Relaxed structures: F-43m ZnS(110) on R-3c Ba3W2O9(11-23)

6 cells of ZnS(110) on 1 of Ba3W2O9(11-23), with [1-10] along [01-1-1]; the film is strained by +0.9% and −3.1% in the plane and +0.8% along its normal. The learned potential PET-MAD placed the film on the substrate, for up to three pairs of terminations. DFT then relaxed up to 6 Å on each side of the interface, with the rest of the substrate held and the rest of the film rigid, and the same atoms of each slab alone.

The interface (36 Ba, 108 O, 60 S, 24 W and 60 Zn atoms), relaxed in r2SCAN+rVV10:
288
Lattice="7.4355 0 0 -0.5753 16.0933 0 0 0 53.76" pbc="T T F"
O 3.877 14.626 6.641
O 1.088 14.012 7.512
W 2.544 15.011 7.742
O 2.795 0.661 7.858
O 3.672 3.433 7.922
O 4.86 6.156 8.117
Ba 5.936 13.717 8.181
O -0.318 11.528 8.341
O 4.727 10.418 8.739
W 4.267 4.713 8.995
O 7.195 0.211 9.123
Ba 1.237 2.838 9.051
O 0.395 9.067 9.067
O 2.369 5.433 9.226
Ba 3.358 8.235 9.305
O 3.258 14.51 9.315
O 5.875 3.955 9.509
W 6.401 10.197 9.46
Ba 1.838 12.053 9.673
Ba 4.689 1.318 9.809
Ba 7 6.663 9.845
O 5.688 8.723 10.521
O 3.372 3.56 10.645
O 0.39 14.213 10.648
O 2.017 0.727 10.759
O 4.351 5.903 10.772
W -0.159 15.944 10.773
O 6.909 11.175 10.915
O 0.88 4.427 11.282
W 2.47 5.317 11.291
O 1.944 7.062 11.361
O 2.905 9.931 11.387
O 5.44 15.367 11.427
O 6.988 1.618 11.458
O 4.106 12.485 11.465
Ba 5.589 3.981 12.414
O 4.508 1.24 12.509
O 6.708 6.639 12.596
Ba 0.4 9.363 12.576
W 3.611 11.142 12.553
Ba 2.697 14.683 12.577
O 1.713 11.994 12.662
Ba 6.447 13.122 12.908
O 0.011 15.846 12.874
W 6.114 0.565 13.03
O 3.057 5.018 12.981
Ba 1.824 2.372 13.058
Ba 4.181 7.733 13.102
O 5.177 10.406 13.081
O 2.722 10.131 14.145
O 3.723 12.479 14.145
O 5.044 15.319 14.147
O 6.742 1.835 14.156
O 1.504 7.246 14.246
O 0.4 4.629 14.255
W -0.087 6.376 14.27
W 1.813 11.905 14.729
O 1.326 13.652 14.744
O 2.994 0.354 14.843
O 0.222 11.036 14.753
O 4.117 2.962 14.852
O 5.439 5.803 14.854
O 6.44 8.151 14.854
Ba 2.722 5.148 15.93
O 3.939 7.838 15.899
Ba 4.986 10.553 15.897
Ba -0.118 15.929 15.93
W 3.63 1.622 15.973
O 6.137 13.223 15.998
O 1.721 2.436 16.06
O 0.005 6.337 16.345
W 5.531 7.151 16.432
O 2.449 11.643 16.407
O 5.222 0.935 16.506
Ba 6.439 3.625 16.475
Ba 1.269 8.937 16.475
Ba 3.6 14.313 16.508
O 2.722 0.622 17.551
O 3.723 2.97 17.551
O 5.044 5.811 17.553
O 6.167 8.419 17.562
O -0.176 11.214 17.661
W 6.773 12.961 17.676
O 0.929 13.831 17.652
W 1.813 2.397 18.135
O 1.326 4.144 18.15
O 0.222 1.527 18.159
O 2.419 6.938 18.249
O 3.542 9.547 18.258
O 4.863 12.387 18.26
O 5.864 14.736 18.26
Ba 4.986 1.044 19.303
Ba -0.118 6.42 19.336
Ba 2.147 11.733 19.336
O 3.364 14.422 19.305
O 6.137 3.715 19.404
W 3.055 8.206 19.379
O 1.145 9.021 19.466
O 2.449 2.134 19.813
O 6.865 12.921 19.751
W 4.956 13.736 19.838
Ba 3.6 4.805 19.914
O 4.647 7.519 19.913
Ba 5.864 10.209 19.881
Ba 0.693 15.522 19.881
O 2.147 7.206 20.957
O 3.148 9.555 20.957
O 4.469 12.395 20.959
O 5.592 15.004 20.968
O 7.26 1.705 21.067
W 6.773 3.452 21.082
O 0.929 4.322 21.058
W 1.238 8.981 21.541
O 7.082 8.111 21.565
O 0.751 10.728 21.556
O 3.542 0.038 21.664
O 4.863 2.879 21.666
O 5.864 5.227 21.666
O 1.844 13.523 21.655
Ba 4.494 7.687 22.647
Ba 2.161 2.179 22.749
Ba 6.745 13.013 22.74
O 3.322 4.945 22.761
O 5.543 10.23 22.761
W 2.497 14.782 22.778
O 0.546 15.595 22.861
O 6.869 3.432 23.176
W 4.921 4.249 23.245
O 1.887 8.661 23.215
Ba 5.859 0.694 23.262
Ba 3.033 11.396 23.321
O 4.094 14.116 23.292
Ba 0.691 6.003 23.372
O 3.155 0.056 24.305
O 1.579 13.794 24.33
O 4.457 2.911 24.361
O 5.539 5.498 24.4
O 6.637 8.324 24.44
O 0.369 10.914 24.396
W 6.203 10.098 24.454
O 0.761 1.213 24.929
O 5.241 11.786 24.874
W 0.665 15.555 24.92
O 6.51 14.69 25.036
O 4.245 9.457 25.134
O 1.889 4.034 25.505
Ba 6.724 3.396 26.025
O 0.574 6.339 26.11
Ba 1.652 8.79 26.059
O 2.743 11.509 26.116
Ba 3.87 14.257 26.069
O 5.518 0.869 26.312
O 3.098 6.667 26.267
O 6.289 10.069 26.516
O 1.388 15.282 26.543
W 4.37 10.844 26.637
Ba 5.515 7.296 26.671
W 2.011 5.264 26.811
Ba 0.129 12.641 26.833
Ba 2.838 1.72 27.019
O 5.016 12.321 27.368
O 0.218 1.683 27.658
O 3.429 4.504 27.828
O 3.834 9.722 27.942
W 6.233 0.582 27.951
O 0.739 4.651 28.03
O 6.543 15.146 28.098
O 3.985 15.996 28.544
S 1.847 7.743 29.529
S 5.777 2.454 29.637
S 1.741 13.256 29.582
Zn 0.35 3.72 29.716
Zn 3.767 3.862 29.677
S 5.602 7.739 29.747
Zn 3.719 9.061 29.836
S 2.129 2.328 29.908
Zn 3.63 14.592 29.91
S 5.385 13.123 29.964
Zn -0.205 14.381 30.015
Zn 0.037 8.848 30.256
Zn 1.94 6.516 31.542
Zn 1.798 11.971 31.528
S 0.106 5.113 31.598
S 3.824 5.15 31.595
Zn 5.816 1.197 31.691
Zn 5.681 6.49 31.684
S -0.052 10.547 31.713
S 3.582 10.469 31.651
S -0.3 15.937 31.705
Zn 2.166 1.151 31.821
Zn 5.428 11.833 31.773
S 3.438 15.895 31.803
S 1.859 7.777 33.536
S 1.659 13.175 33.55
S 5.768 2.51 33.589
Zn 0.184 3.879 33.564
Zn 3.89 3.87 33.559
S 5.583 7.831 33.584
Zn 0.02 9.191 33.619
Zn 3.682 9.186 33.588
S 5.391 13.185 33.649
Zn 3.517 14.526 33.638
Zn -0.207 14.566 33.587
S 2.045 2.516 33.659
Zn 2.135 1.156 35.505
Zn 5.852 1.156 35.505
S 0.096 5.151 35.505
S 3.813 5.151 35.505
Zn 1.943 6.521 35.505
Zn 5.66 6.521 35.505
S -0.096 10.515 35.505
S 3.622 10.515 35.505
Zn 1.751 11.885 35.505
Zn 5.469 11.885 35.505
S -0.288 15.879 35.505
S 3.43 15.879 35.505
S 2.05 2.468 37.418
S 5.768 2.468 37.418
Zn 0.18 3.838 37.418
Zn 3.898 3.838 37.418
S 1.859 7.833 37.418
S 5.576 7.833 37.418
Zn -0.012 9.203 37.418
Zn 3.706 9.203 37.418
S 1.667 13.197 37.418
S 5.384 13.197 37.418
Zn -0.204 14.567 37.418
Zn 3.514 14.567 37.418
Zn 2.135 1.156 39.331
Zn 5.852 1.156 39.331
S 0.096 5.151 39.331
S 3.813 5.151 39.331
Zn 1.943 6.521 39.331
Zn 5.66 6.521 39.331
S -0.096 10.515 39.331
S 3.622 10.515 39.331
Zn 1.751 11.885 39.331
Zn 5.469 11.885 39.331
S -0.288 15.879 39.331
S 3.43 15.879 39.331
S 2.05 2.468 41.243
S 5.768 2.468 41.243
Zn 0.18 3.838 41.244
Zn 3.898 3.838 41.244
S 1.859 7.833 41.243
S 5.576 7.833 41.243
Zn -0.012 9.203 41.244
Zn 3.706 9.203 41.244
S 1.667 13.197 41.243
S 5.384 13.197 41.243
Zn -0.204 14.567 41.244
Zn 3.514 14.567 41.244
Zn 2.136 1.146 43.125
Zn 5.854 1.146 43.125
Zn 1.945 6.511 43.125
Zn 5.662 6.511 43.125
Zn 1.753 11.875 43.125
Zn 5.471 11.875 43.125
S 0.097 5.133 43.177
S 3.814 5.133 43.177
S -0.095 10.497 43.177
S 3.623 10.497 43.177
S -0.287 15.862 43.177
S 3.431 15.862 43.177
S 2.047 2.473 45.039
S 5.765 2.473 45.039
S 1.855 7.837 45.039
S 5.573 7.837 45.039
S 1.663 13.201 45.039
S 5.381 13.201 45.039
Zn 0.173 3.849 45.153
Zn 3.891 3.849 45.153
Zn -0.018 9.214 45.153
Zn 3.699 9.214 45.153
Zn -0.21 14.578 45.153
Zn 3.507 14.578 45.153
Zn 2.153 0.779 46.532
Zn 5.871 0.779 46.532
Zn 1.962 6.143 46.532
Zn 5.679 6.143 46.532
Zn 1.77 11.508 46.532
Zn 5.487 11.508 46.532
S 0.104 5.055 47.115
S 3.822 5.055 47.115
S -0.087 10.419 47.115
S 3.63 10.419 47.115
S -0.279 15.784 47.115
S 3.439 15.784 47.115

The strained slab of F-43m ZnS(110) alone (60 S and 60 Zn atoms), relaxed in r2SCAN+rVV10:
120
Lattice="7.4355 0 0 -0.5753 16.0933 0 0 0 30.72" pbc="T T F"
S 2.041 2.361 6.619
S 5.759 2.36 6.618
S 1.849 7.725 6.619
S 5.567 7.725 6.619
S 1.658 13.089 6.619
S 5.375 13.089 6.619
Zn 0.181 3.447 7.202
Zn 3.899 3.448 7.202
Zn -0.011 8.812 7.202
Zn 3.707 8.812 7.201
Zn -0.203 14.176 7.202
Zn 3.515 14.176 7.202
Zn 2.11 1.156 8.581
Zn 5.828 1.156 8.581
Zn 1.919 6.52 8.581
Zn 5.637 6.52 8.581
Zn 1.727 11.884 8.581
Zn 5.445 11.884 8.581
S 0.075 5.142 8.698
S 3.793 5.142 8.698
S -0.117 10.506 8.698
S 3.601 10.507 8.697
S -0.308 15.871 8.698
S 3.409 15.871 8.698
S 2.035 2.438 10.561
S 5.753 2.438 10.561
Zn 0.165 3.815 10.609
Zn 3.883 3.815 10.609
S 1.843 7.803 10.561
S 5.561 7.802 10.56
Zn -0.027 9.179 10.609
Zn 3.691 9.179 10.609
S 1.651 13.167 10.56
S 5.369 13.167 10.561
Zn -0.218 14.543 10.609
Zn 3.499 14.544 10.608
Zn 2.117 1.147 12.492
Zn 5.835 1.147 12.492
S 0.078 5.141 12.492
S 3.796 5.141 12.492
Zn 1.925 6.511 12.492
Zn 5.643 6.511 12.492
S -0.114 10.506 12.492
S 3.604 10.506 12.492
Zn 1.734 11.876 12.492
Zn 5.451 11.876 12.492
S -0.305 15.87 12.492
S 3.412 15.87 12.492
S 2.033 2.459 14.405
S 5.751 2.459 14.405
Zn 0.163 3.829 14.405
Zn 3.88 3.829 14.405
S 1.841 7.823 14.405
S 5.559 7.823 14.405
Zn -0.029 9.194 14.405
Zn 3.689 9.194 14.405
S 1.649 13.188 14.405
S 5.367 13.188 14.405
Zn -0.221 14.558 14.405
Zn 3.497 14.558 14.405
Zn 2.117 1.147 16.318
Zn 5.835 1.147 16.318
S 0.078 5.141 16.318
S 3.796 5.141 16.318
Zn 1.925 6.511 16.318
Zn 5.643 6.511 16.318
S -0.114 10.506 16.318
S 3.604 10.506 16.318
Zn 1.734 11.876 16.318
Zn 5.451 11.876 16.318
S -0.305 15.87 16.318
S 3.412 15.87 16.318
S 2.033 2.459 18.231
S 5.751 2.459 18.231
Zn 0.163 3.829 18.231
Zn 3.88 3.829 18.231
S 1.841 7.823 18.231
S 5.559 7.823 18.231
Zn -0.029 9.194 18.231
Zn 3.689 9.194 18.231
S 1.649 13.188 18.231
S 5.367 13.188 18.231
Zn -0.221 14.558 18.231
Zn 3.497 14.558 18.231
Zn 2.119 1.137 20.113
Zn 5.837 1.137 20.113
Zn 1.927 6.501 20.113
Zn 5.645 6.501 20.113
Zn 1.736 11.866 20.113
Zn 5.453 11.866 20.113
S 0.079 5.123 20.164
S 3.797 5.123 20.164
S -0.112 10.488 20.164
S 3.605 10.488 20.164
S -0.304 15.852 20.164
S 3.414 15.852 20.164
S 2.03 2.463 22.026
S 5.747 2.463 22.026
S 1.838 7.828 22.026
S 5.556 7.828 22.026
S 1.646 13.192 22.026
S 5.364 13.192 22.026
Zn 0.156 3.84 22.14
Zn 3.874 3.84 22.14
Zn -0.036 9.205 22.14
Zn 3.682 9.205 22.14
Zn -0.228 14.569 22.14
Zn 3.49 14.569 22.14
Zn 2.136 0.77 23.519
Zn 5.854 0.77 23.519
Zn 1.944 6.134 23.519
Zn 5.662 6.134 23.519
Zn 1.753 11.498 23.519
Zn 5.47 11.498 23.519
S 0.087 5.046 24.102
S 3.805 5.046 24.102
S -0.105 10.41 24.102
S 3.613 10.41 24.102
S -0.296 15.775 24.102
S 3.421 15.775 24.102
